Relaxed surfaces of Co4Si (P-1)

Miller indices refer to the conventional cell with roughly a = 4.3 Å, b = 6.6 Å, c = 8.4 Å, alpha = 105.2°, beta = 90.5°, gamma = 109.1°. A slab's termination, or an adsorbate's site, needn't be the most stable one. Unless it was free, the lattice is the bulk crystal's, which may come from another functional.

A (001) slab (32 Co and 8 Si atoms, net moment 50.6 μB), relaxed in r2SCAN:
40
Lattice="4.3053 0 0 2.1538 6.1241 0 0 0 28.2043" pbc="T T F"
Si 4.994 3.775 6.932
Co 2.846 0.08 7.093
Co 0.689 1.365 7.059
Co 2.846 2.568 7.114
Co 2.828 5.001 7.064
Si 1.385 0.112 8.971
Co 3.566 1.302 9.054
Co 1.434 2.556 9.063
Co 3.646 3.762 9.092
Co 5.727 4.937 9.064
Co 2.807 0.087 11.044
Co 2.857 5.032 11.04
Co 0.697 1.309 11.063
Co 2.87 2.558 11.09
Si 5.042 3.736 11.151
Si 1.457 0.105 13.072
Co 3.603 1.34 13.086
Co 1.435 2.527 13.122
Co 3.589 3.816 13.11
Co 5.749 5.013 13.101
Co 2.82 0.213 15.118
Si 0.661 1.448 15.133
Co 2.828 2.664 15.104
Co 4.989 3.861 15.094
Co 2.837 5.15 15.083
Co 1.421 0.244 17.141
Si 3.535 3.941 17.053
Co 5.707 5.119 17.114
Co 3.617 1.466 17.161
Co 1.415 2.645 17.164
Co 2.851 2.74 19.14
Co 4.931 3.915 19.113
Co 2.838 5.121 19.142
Co 2.858 0.251 19.151
Si 0.733 1.441 19.233
Co 1.429 0.188 21.145
Co 3.578 1.473 21.111
Co 1.444 2.676 21.14
Co 5.732 5.109 21.091
Si 3.584 3.902 21.272

A (001) slab (32 Co and 8 Si atoms, net moment 50 μB), relaxed in r2SCAN:
40
Lattice="4.3053 0 0 2.1538 6.1241 0 0 0 28.2189" pbc="T T F"
Si 5.009 3.77 7.006
Co 2.85 4.996 7.027
Co 2.874 0.088 7.092
Co 0.702 1.366 7.08
Co 2.861 2.575 7.14
Si 1.413 0.082 8.939
Co 3.591 1.309 9.086
Co 1.437 2.524 9.095
Co 3.602 3.783 9.116
Co 5.732 4.962 9.075
Co 2.826 5.146 11.034
Co 2.796 0.19 11.065
Si 0.654 1.438 11.093
Co 2.802 2.654 11.088
Co 4.977 3.844 11.099
Si 3.523 3.954 13.025
Co 1.413 0.249 13.103
Co 3.602 1.458 13.111
Co 5.701 5.123 13.101
Co 1.391 2.652 13.153
Co 2.858 0.268 15.118
Co 2.863 2.74 15.066
Co 4.958 3.934 15.108
Co 2.841 5.142 15.116
Si 0.731 1.438 15.194
Co 3.583 1.547 17.12
Co 1.453 2.738 17.131
Si 3.601 3.953 17.125
Co 1.428 0.246 17.185
Co 5.763 5.201 17.154
Co 2.827 0.429 19.144
Co 0.652 1.608 19.103
Co 2.817 2.867 19.124
Co 4.969 4.082 19.133
Si 2.841 5.309 19.28
Co 1.394 2.817 21.079
Co 3.552 4.025 21.139
Co 5.686 5.303 21.127
Co 1.404 0.396 21.192
Si 3.551 1.622 21.212

A (01-1) slab (32 Co and 8 Si atoms, net moment 51.9 μB), relaxed in r2SCAN:
40
Lattice="4.3053 0 0 -2.136 8.9388 0 0 0 24.7478" pbc="T T F"
Si -1.423 6.451 7.163
Co 3.232 4.156 7.284
Co 2.613 1.645 7.702
Co 1.468 8.279 7.775
Co 0.737 5.795 7.95
Si 1.232 3.547 8.348
Co 0.58 1.179 8.637
Co -0.674 7.875 8.785
Co 2.857 5.4 9.296
Co 3.509 3.052 9.441
Co 2.819 0.63 9.795
Co 1.419 7.192 9.91
Co 0.726 4.862 10.336
Co 1.404 2.5 10.575
Si 0.715 0.076 10.822
Co -0.697 6.752 11.075
Co 2.848 4.298 11.463
Co 3.626 1.962 11.657
Co 0.755 8.549 11.993
Si 1.484 6.214 12.184
Si 0.705 3.774 12.564
Co 1.434 1.439 12.754
Co -1.437 8.026 13.091
Co -0.658 5.69 13.285
Co 2.886 3.236 13.673
Si 3.611 0.973 13.926
Co 0.786 7.488 14.172
Co 1.463 5.126 14.411
Co 0.771 2.796 14.837
Co 1.506 0.419 14.952
Co -1.32 6.936 15.307
Co -0.667 4.588 15.451
Co 2.863 2.113 15.963
Co 1.61 8.809 16.11
Si 0.957 6.441 16.399
Co 1.452 4.193 16.797
Co 0.722 1.709 16.973
Co -0.424 8.343 17.045
Co -1.043 5.832 17.464
Si -0.693 3.537 17.585

A (100) slab (48 Co and 12 Si atoms, net moment 77.2 μB), relaxed in r2SCAN:
60
Lattice="6.4911 0 0 -2.1505 8.1097 0 0 0 26.2517" pbc="T T F"
Si 3.288 0.915 7.207
Co 1.962 2.859 7.568
Si 3.271 4.905 7.61
Co 5.583 0.769 7.901
Co 1.929 6.878 7.928
Co 4.292 2.816 8.234
Co -0.855 4.799 8.28
Co 1.414 0.687 8.582
Co 4.264 6.784 8.675
Co 1.426 4.719 9.035
Co 0.05 2.657 9.068
Co 3.766 0.579 9.496
Co 0.059 6.718 9.51
Co 2.348 2.596 9.94
Co 3.798 4.586 9.928
Co 6.094 0.48 10.252
Co 2.406 6.578 10.345
Co -0.422 4.546 10.641
Si 4.701 2.43 10.689
Si 1.885 0.528 11.029
Si 4.68 6.515 11.149
Si 1.848 4.47 11.451
Co 0.469 2.422 11.568
Co 4.165 0.32 11.882
Co 0.48 6.478 11.932
Co 4.244 4.356 12.254
Co 2.766 2.375 12.373
Co -0.002 0.283 12.677
Co 2.817 6.345 12.775
Co 5.073 2.245 13.142
Co 0.05 4.314 13.11
Co 2.307 0.214 13.476
Co -1.365 6.275 13.575
Co 2.358 4.184 13.878
Co 0.879 2.203 13.997
Co 4.644 0.08 14.319
Co 0.959 6.238 14.37
Co 4.655 4.136 14.684
Si 3.276 2.088 14.801
Si 0.444 0.043 15.102
Si 3.239 6.031 15.223
Co 5.546 2.012 15.611
Si 0.423 4.128 15.563
Co 0.567 8.091 15.906
Co -0.971 6.078 15.999
Co 1.326 1.973 16.324
Co 2.776 3.963 16.311
Co 2.915 7.95 16.741
Co 1.358 5.979 16.756
Co 3.697 1.84 17.217
Co 5.074 3.902 17.184
Co -1.291 7.884 17.577
Co 3.71 5.871 17.67
Co 5.979 1.759 17.972
Co 0.831 3.742 18.017
Co 1.044 7.79 18.324
Co -0.459 5.789 18.351
Si 1.853 1.653 18.642
Co 3.162 3.699 18.683
Si 1.836 5.643 19.045
